Relaxed structures from a DFT study of Nb at the coincidence interface of Mo(110) with N-terminated TiN(111)

They can include metastable forms and reference structures, such as a clean host or a free molecule. Learned potentials proposed many of the starting structures, and made any amorphous part.

A slab (Mo83N52NbTi39), relaxed in r2SCAN with the first 40 atoms held:
175
Lattice="7.2762 2.5725 0 -1.819 12.8626 0 0 0 32.88" pbc="T T F"
Ti 1.447 0.794 12.41
Ti 2.827 3.326 12.444
Ti 5.783 3.336 12.438
Ti 1.125 11.125 12.406
Ti 4.052 11.103 12.439
Ti 2.544 13.684 12.387
Ti 5.472 13.695 12.376
Ti -0.108 3.313 12.483
Ti 4.223 5.902 12.506
Ti -0.28 8.522 12.495
Ti 5.615 8.504 12.55
Ti 1.272 5.947 12.568
Ti 2.655 8.497 12.605
N 1.364 2.379 13.618
N 4.292 2.438 13.577
N 1.12 12.862 13.637
N 5.439 15.36 13.578
N 2.763 4.922 13.72
N 5.657 4.893 13.733
N -0.326 10.363 13.742
N 4.077 12.933 13.737
N -0.099 4.889 13.768
N 4.308 7.502 13.803
N 2.532 10.395 13.789
N 5.403 10.395 13.829
N 1.118 7.726 13.937
Mo 1.327 3.854 15.044
Mo 4.039 3.883 15.068
Mo 5.771 6.43 15.09
Mo 2.882 6.502 15.072
Mo 1.113 11.383 15.127
Mo 5.624 13.909 15.115
Mo 2.06 1.147 15.241
Mo 6.667 3.719 15.226
Mo -0.511 8.806 15.199
Mo 3.935 11.397 15.161
Mo 2.918 13.994 15.183
Mo 0.17 6.25 15.302
Mo 4.79 8.903 15.285
Mo 2.164 9.014 15.379
Nb -0.12 3.41 5.44
N 1.275 2.59 6.379
N -0.152 4.984 6.436
N 5.795 5.144 6.407
N 4.296 2.539 6.503
N -0.296 10.201 6.517
N 2.643 10.195 6.537
N 1.094 12.815 6.497
N 4.04 12.78 6.498
N 5.436 15.404 6.544
N 2.768 5.069 6.604
N 1.224 7.616 6.568
N 4.212 7.625 6.618
N 5.596 10.186 6.565
Ti 2.876 1.606 7.335
Ti -0.36 11.894 7.315
Ti 2.567 11.913 7.309
Ti 5.507 11.922 7.337
Ti 3.955 14.464 7.303
Ti 4.244 4.194 7.378
Ti -0.237 6.83 7.444
Ti 2.694 6.814 7.407
Ti 1.166 9.354 7.361
Ti 4.097 9.38 7.394
Ti -0.067 1.508 7.559
Ti 1.421 4.287 7.65
Ti 5.55 6.867 7.638
N 1.438 0.811 8.769
N 2.835 3.369 8.793
N 5.76 3.385 8.784
N -0.248 8.474 8.842
N 4.085 11.05 8.834
N 1.147 11.06 8.806
N 5.491 13.633 8.791
N 2.547 13.658 8.751
N -0.105 3.377 8.887
N 1.287 5.935 8.865
N 4.237 5.933 8.872
N 2.691 8.487 8.886
N 5.641 8.492 8.876
Ti 1.378 2.499 10.034
Ti 4.323 2.522 9.963
Ti -0.314 10.187 9.994
Ti 2.627 10.196 10.033
Ti 1.094 12.783 9.956
Ti 4.027 12.77 9.969
Ti 5.447 15.336 9.988
Ti -0.156 5.057 10.132
Ti 2.804 5.093 10.065
Ti 5.739 5.078 10.061
Ti 1.248 7.611 10.095
Ti 4.167 7.654 10.12
Ti 5.578 10.185 10.064
N -0.057 1.628 11.216
N 2.889 1.637 11.18
N 4.28 4.203 11.249
N -0.342 11.921 11.18
N 2.582 11.935 11.2
N 5.517 11.93 11.235
N 3.99 14.497 11.173
N 1.342 4.216 11.294
N -0.213 6.788 11.339
N 5.666 6.781 11.32
N 1.19 9.35 11.289
N 4.109 9.358 11.339
N 2.727 6.792 11.36
Mo 2.98 2.504 17.337
Mo 5.727 2.486 17.341
Mo 0.256 2.51 17.374
Mo 2.097 5.072 17.389
Mo 4.806 5.09 17.384
Mo -0.624 12.754 17.374
Mo 2.094 12.761 17.407
Mo 4.815 12.762 17.419
Mo -0.648 5.047 17.47
Mo 1.175 7.621 17.497
Mo 3.907 7.617 17.486
Mo 0.255 10.206 17.454
Mo 3 10.227 17.522
Mo 5.719 10.215 17.494
Mo 2.083 1.205 19.627
Mo 1.2 3.77 19.638
Mo 3.922 3.773 19.626
Mo 6.641 3.776 19.619
Mo 2.977 14.069 19.646
Mo 0.274 6.336 19.683
Mo 3.007 6.339 19.665
Mo 5.739 6.335 19.656
Mo -0.66 8.915 19.678
Mo 2.078 8.919 19.696
Mo 4.816 8.909 19.698
Mo -1.58 11.5 19.653
Mo 1.145 11.498 19.664
Mo 3.882 11.501 19.68
Mo 0.259 2.482 21.862
Mo 2.982 2.487 21.877
Mo 5.708 2.48 21.883
Mo 2.091 5.044 21.888
Mo -0.638 5.053 21.891
Mo 4.813 5.053 21.866
Mo 1.18 7.627 21.896
Mo 3.909 7.627 21.898
Mo 0.266 10.217 21.884
Mo 2.994 10.207 21.889
Mo 5.722 10.215 21.903
Mo -0.653 12.786 21.865
Mo 2.085 12.803 21.883
Mo 4.815 12.789 21.887
Mo 2.104 1.186 24.102
Mo 1.191 3.776 24.111
Mo 3.937 3.761 24.127
Mo 6.64 3.789 24.051
Mo 0.268 6.344 24.14
Mo 3.002 6.344 24.14
Mo -0.662 8.915 24.117
Mo 4.807 8.914 24.145
Mo -1.578 11.523 24.123
Mo 1.158 11.484 24.062
Mo 3.865 11.509 24.134
Mo 2.992 14.067 24.147
Mo 5.744 6.344 24.15
Mo 2.064 8.919 24.157
Mo 0.354 2.432 26.23
Mo 3.063 2.569 26.188
Mo 2.111 5.061 26.235
Mo 4.876 5.05 26.212
Mo 2.926 10.216 26.215
Mo 5.693 10.198 26.237
Mo 0.165 10.251 26.238
Mo 4.739 12.68 26.203
Mo -0.634 5.048 26.26
Mo 1.169 7.64 26.259
Mo 3.907 7.629 26.259
Mo 0.591 12.752 26.401
Mo 5.357 15.374 26.407

A slab (Mo82N52NbTi39), relaxed in r2SCAN with the first 40 atoms held:
174
Lattice="7.2762 2.5725 0 -1.819 12.8626 0 0 0 32.88" pbc="T T F"
Ti 1.447 0.794 12.41
Ti 2.827 3.326 12.444
Ti 5.783 3.336 12.438
Ti 1.125 11.125 12.406
Ti 4.052 11.103 12.439
Ti 2.544 13.684 12.387
Ti 5.472 13.695 12.376
Ti -0.108 3.313 12.483
Ti 4.223 5.902 12.506
Ti -0.28 8.522 12.495
Ti 5.615 8.504 12.55
Ti 1.272 5.947 12.568
Ti 2.655 8.497 12.605
N 1.364 2.379 13.618
N 4.292 2.438 13.577
N 1.12 12.862 13.637
N 5.439 15.36 13.578
N 2.763 4.922 13.72
N 5.657 4.893 13.733
N -0.326 10.363 13.742
N 4.077 12.933 13.737
N -0.099 4.889 13.768
N 4.308 7.502 13.803
N 2.532 10.395 13.789
N 5.403 10.395 13.829
N 1.118 7.726 13.937
Mo 1.327 3.854 15.044
Mo 4.039 3.883 15.068
Mo 5.771 6.43 15.09
Mo 2.882 6.502 15.072
Mo 1.113 11.383 15.127
Mo 5.624 13.909 15.115
Mo 2.06 1.147 15.241
Mo 6.667 3.719 15.226
Mo -0.511 8.806 15.199
Mo 3.935 11.397 15.161
Mo 2.918 13.994 15.183
Mo 0.17 6.25 15.302
Mo 4.79 8.903 15.285
Mo 2.164 9.014 15.379
N 1.363 2.516 6.519
N 4.303 2.508 6.507
N 5.698 5.094 6.538
N -0.303 10.194 6.533
N 1.09 12.778 6.503
N 4.032 12.771 6.515
N 5.425 15.36 6.5
N -0.176 5.085 6.577
N 2.76 5.092 6.558
N 1.23 7.635 6.588
N 4.165 7.645 6.587
N 2.635 10.193 6.556
N 5.572 10.198 6.574
Ti -0.105 1.63 7.283
Ti 2.834 1.625 7.273
Ti 1.299 4.21 7.331
Ti 4.235 4.208 7.304
Ti -0.384 11.911 7.28
Ti 2.557 11.912 7.297
Ti 5.498 11.915 7.321
Ti 3.952 14.485 7.274
Ti -0.235 6.782 7.385
Ti 2.702 6.784 7.379
Ti 5.639 6.787 7.36
Ti 1.163 9.346 7.35
Ti 4.104 9.35 7.372
N 1.431 0.797 8.807
N 2.819 3.378 8.849
N 5.766 3.376 8.823
N 1.158 11.055 8.845
N 2.554 13.647 8.806
N 5.497 13.635 8.82
N -0.118 3.372 8.877
N 1.287 5.933 8.917
N 4.218 5.938 8.901
N -0.246 8.486 8.899
N 2.691 8.491 8.92
N 5.625 8.498 8.921
N 4.093 11.053 8.874
Ti 1.372 2.464 9.946
Ti 5.44 15.339 9.95
Ti 4.321 2.474 9.951
Ti 5.705 5.048 9.968
Ti 2.76 5.055 10.002
Ti -0.303 10.2 9.984
Ti 2.643 10.196 10.018
Ti 1.106 12.768 9.954
Ti 4.035 12.773 9.964
Ti -0.168 5.066 10.06
Ti 1.249 7.634 10.095
Ti 4.177 7.643 10.089
Ti 5.591 10.204 10.05
N -0.066 1.633 11.197
N 2.874 1.64 11.174
N 4.273 4.203 11.227
N -0.345 11.934 11.176
N 2.589 11.936 11.207
N 5.526 11.936 11.243
N 3.993 14.505 11.169
N 1.329 4.203 11.272
N -0.211 6.778 11.333
N 2.729 6.773 11.337
N 5.67 6.769 11.3
N 1.194 9.359 11.295
N 4.12 9.353 11.33
Mo 2.98 2.507 17.342
Mo 5.729 2.489 17.341
Mo 0.258 2.511 17.375
Mo 2.099 5.073 17.385
Mo 4.807 5.092 17.379
Mo -0.624 12.753 17.376
Mo 2.092 12.761 17.409
Mo 4.814 12.761 17.422
Mo -0.647 5.048 17.47
Mo 1.178 7.626 17.496
Mo 3.908 7.618 17.478
Mo 0.251 10.207 17.453
Mo 2.997 10.228 17.518
Mo 5.718 10.214 17.489
Mo 2.08 1.206 19.619
Mo 1.194 3.767 19.641
Mo 3.922 3.77 19.625
Mo 6.639 3.776 19.614
Mo 2.973 14.067 19.643
Mo 0.275 6.336 19.678
Mo 3.007 6.339 19.666
Mo 5.735 6.336 19.65
Mo -0.655 8.923 19.681
Mo 2.076 8.922 19.692
Mo 4.817 8.918 19.699
Mo -1.582 11.502 19.651
Mo 1.148 11.504 19.668
Mo 3.886 11.503 19.675
Mo 0.265 2.483 21.864
Mo 2.991 2.494 21.873
Mo 5.713 2.49 21.886
Mo -0.637 5.053 21.883
Mo 2.093 5.052 21.875
Mo 4.82 5.054 21.873
Mo 1.174 7.63 21.896
Mo 3.907 7.627 21.885
Mo 0.255 10.215 21.889
Mo 2.987 10.211 21.899
Mo 5.721 10.206 21.887
Mo -0.655 12.788 21.882
Mo 2.075 12.796 21.884
Mo 4.806 12.787 21.881
Mo 2.089 1.227 24.118
Mo 1.17 3.768 24.111
Mo 3.899 3.777 24.128
Mo 6.625 3.778 24.114
Mo 0.269 6.337 24.13
Mo 2.991 6.344 24.13
Mo 5.716 6.347 24.127
Mo -0.65 8.926 24.132
Mo 2.084 8.911 24.141
Mo 4.817 8.916 24.12
Mo -1.563 11.499 24.13
Mo 3.912 11.507 24.127
Mo 3.006 14.078 24.119
Nb 1.186 11.524 24.194
Mo 0.292 2.499 26.247
Mo 2.983 2.543 26.214
Mo 5.773 2.527 26.214
Mo -0.644 5.054 26.247
Mo 4.834 5.077 26.25
Mo 3.02 10.116 26.241
Mo -0.721 12.789 26.23
Mo 4.835 12.752 26.229
Mo 2.114 5.038 26.257
Mo 1.144 7.612 26.254
Mo 3.872 7.644 26.267
Mo 0.158 10.14 26.266
Mo 5.678 10.179 26.257

A slab (Mo83N52Ti39), relaxed in r2SCAN with the first 40 atoms held:
174
Lattice="7.2762 2.5725 0 -1.819 12.8626 0 0 0 32.88" pbc="T T F"
Ti 1.447 0.794 12.41
Ti 2.827 3.326 12.444
Ti 5.783 3.336 12.438
Ti 1.125 11.125 12.406
Ti 4.052 11.103 12.439
Ti 2.544 13.684 12.387
Ti 5.472 13.695 12.376
Ti -0.108 3.313 12.483
Ti 4.223 5.902 12.506
Ti -0.28 8.522 12.495
Ti 5.615 8.504 12.55
Ti 1.272 5.947 12.568
Ti 2.655 8.497 12.605
N 1.364 2.379 13.618
N 4.292 2.438 13.577
N 1.12 12.862 13.637
N 5.439 15.36 13.578
N 2.763 4.922 13.72
N 5.657 4.893 13.733
N -0.326 10.363 13.742
N 4.077 12.933 13.737
N -0.099 4.889 13.768
N 4.308 7.502 13.803
N 2.532 10.395 13.789
N 5.403 10.395 13.829
N 1.118 7.726 13.937
Mo 1.327 3.854 15.044
Mo 4.039 3.883 15.068
Mo 5.771 6.43 15.09
Mo 2.882 6.502 15.072
Mo 1.113 11.383 15.127
Mo 5.624 13.909 15.115
Mo 2.06 1.147 15.241
Mo 6.667 3.719 15.226
Mo -0.511 8.806 15.199
Mo 3.935 11.397 15.161
Mo 2.918 13.994 15.183
Mo 0.17 6.25 15.302
Mo 4.79 8.903 15.285
Mo 2.164 9.014 15.379
N 1.363 2.517 6.518
N 4.303 2.508 6.506
N 5.698 5.094 6.538
N -0.302 10.194 6.532
N 1.09 12.778 6.503
N 4.033 12.771 6.515
N 5.425 15.36 6.5
N -0.176 5.085 6.577
N 2.76 5.092 6.558
N 1.231 7.635 6.587
N 4.165 7.645 6.587
N 2.636 10.193 6.555
N 5.572 10.198 6.574
Ti -0.104 1.63 7.282
Ti 2.834 1.625 7.273
Ti 1.299 4.21 7.33
Ti 4.235 4.208 7.304
Ti -0.384 11.911 7.28
Ti 2.557 11.912 7.297
Ti 5.499 11.915 7.321
Ti 3.953 14.485 7.273
Ti -0.235 6.782 7.385
Ti 2.703 6.784 7.378
Ti 5.639 6.787 7.36
Ti 1.163 9.346 7.35
Ti 4.104 9.349 7.372
N 1.432 0.797 8.807
N 2.82 3.378 8.849
N 5.766 3.375 8.822
N 1.159 11.055 8.845
N 2.554 13.647 8.806
N 5.497 13.635 8.82
N -0.118 3.372 8.877
N 1.287 5.933 8.917
N 4.218 5.938 8.901
N -0.246 8.485 8.898
N 2.691 8.492 8.92
N 5.625 8.498 8.921
N 4.093 11.053 8.873
Ti 1.372 2.464 9.945
Ti 5.439 15.339 9.949
Ti 4.321 2.475 9.951
Ti 5.705 5.049 9.968
Ti 2.76 5.056 10.002
Ti -0.304 10.201 9.984
Ti 2.642 10.196 10.017
Ti 1.105 12.769 9.954
Ti 4.034 12.773 9.964
Ti -0.167 5.067 10.06
Ti 1.248 7.635 10.094
Ti 4.177 7.643 10.088
Ti 5.59 10.205 10.05
N -0.066 1.634 11.196
N 2.874 1.64 11.173
N 4.273 4.204 11.227
N -0.345 11.935 11.176
N 2.589 11.936 11.207
N 5.526 11.936 11.243
N 3.993 14.505 11.169
N 1.329 4.203 11.272
N -0.211 6.778 11.333
N 2.728 6.773 11.337
N 5.67 6.77 11.3
N 1.194 9.359 11.294
N 4.12 9.353 11.33
Mo 2.984 2.508 17.338
Mo 5.73 2.49 17.34
Mo 0.261 2.513 17.375
Mo 2.102 5.075 17.388
Mo 4.81 5.092 17.383
Mo -0.622 12.757 17.374
Mo 2.096 12.764 17.407
Mo 4.817 12.763 17.416
Mo -0.643 5.049 17.468
Mo 1.179 7.624 17.494
Mo 3.912 7.62 17.484
Mo 0.256 10.209 17.453
Mo 3.002 10.23 17.518
Mo 5.721 10.216 17.491
Mo 2.087 1.209 19.626
Mo 1.204 3.774 19.637
Mo 3.926 3.777 19.625
Mo 6.646 3.78 19.618
Mo 2.981 14.073 19.645
Mo 0.279 6.34 19.681
Mo 3.012 6.343 19.663
Mo 5.744 6.339 19.656
Mo -0.655 8.919 19.677
Mo 2.083 8.923 19.693
Mo 4.821 8.914 19.696
Mo -1.576 11.504 19.651
Mo 1.149 11.502 19.662
Mo 3.886 11.505 19.678
Mo 0.267 2.488 21.862
Mo 2.988 2.493 21.876
Mo 5.714 2.488 21.881
Mo -0.631 5.06 21.889
Mo 2.099 5.051 21.886
Mo 4.819 5.06 21.864
Mo 1.187 7.633 21.894
Mo 3.916 7.633 21.897
Mo 0.273 10.223 21.881
Mo 3 10.213 21.888
Mo 5.73 10.221 21.902
Mo -0.647 12.791 21.864
Mo 2.09 12.81 21.881
Mo 4.82 12.795 21.885
Mo 6.646 3.795 24.049
Mo 2.109 1.188 24.106
Mo 1.201 3.783 24.11
Mo 3.944 3.768 24.125
Mo 0.278 6.351 24.138
Mo 3.013 6.352 24.138
Mo 5.753 6.351 24.148
Mo -0.652 8.922 24.114
Mo 4.818 8.922 24.143
Mo -1.573 11.525 24.115
Mo 1.165 11.49 24.061
Mo 3.872 11.516 24.133
Mo 2.994 14.073 24.146
Mo 2.074 8.926 24.155
Mo 0.37 2.447 26.232
Mo 3.079 2.585 26.19
Mo 2.124 5.072 26.235
Mo 4.888 5.058 26.21
Mo 2.94 10.222 26.213
Mo 5.706 10.209 26.233
Mo 0.18 10.267 26.232
Mo 4.756 12.697 26.194
Mo -0.623 5.057 26.26
Mo 1.18 7.649 26.256
Mo 3.92 7.637 26.256
Mo 0.616 12.768 26.404
Mo 5.382 15.393 26.401
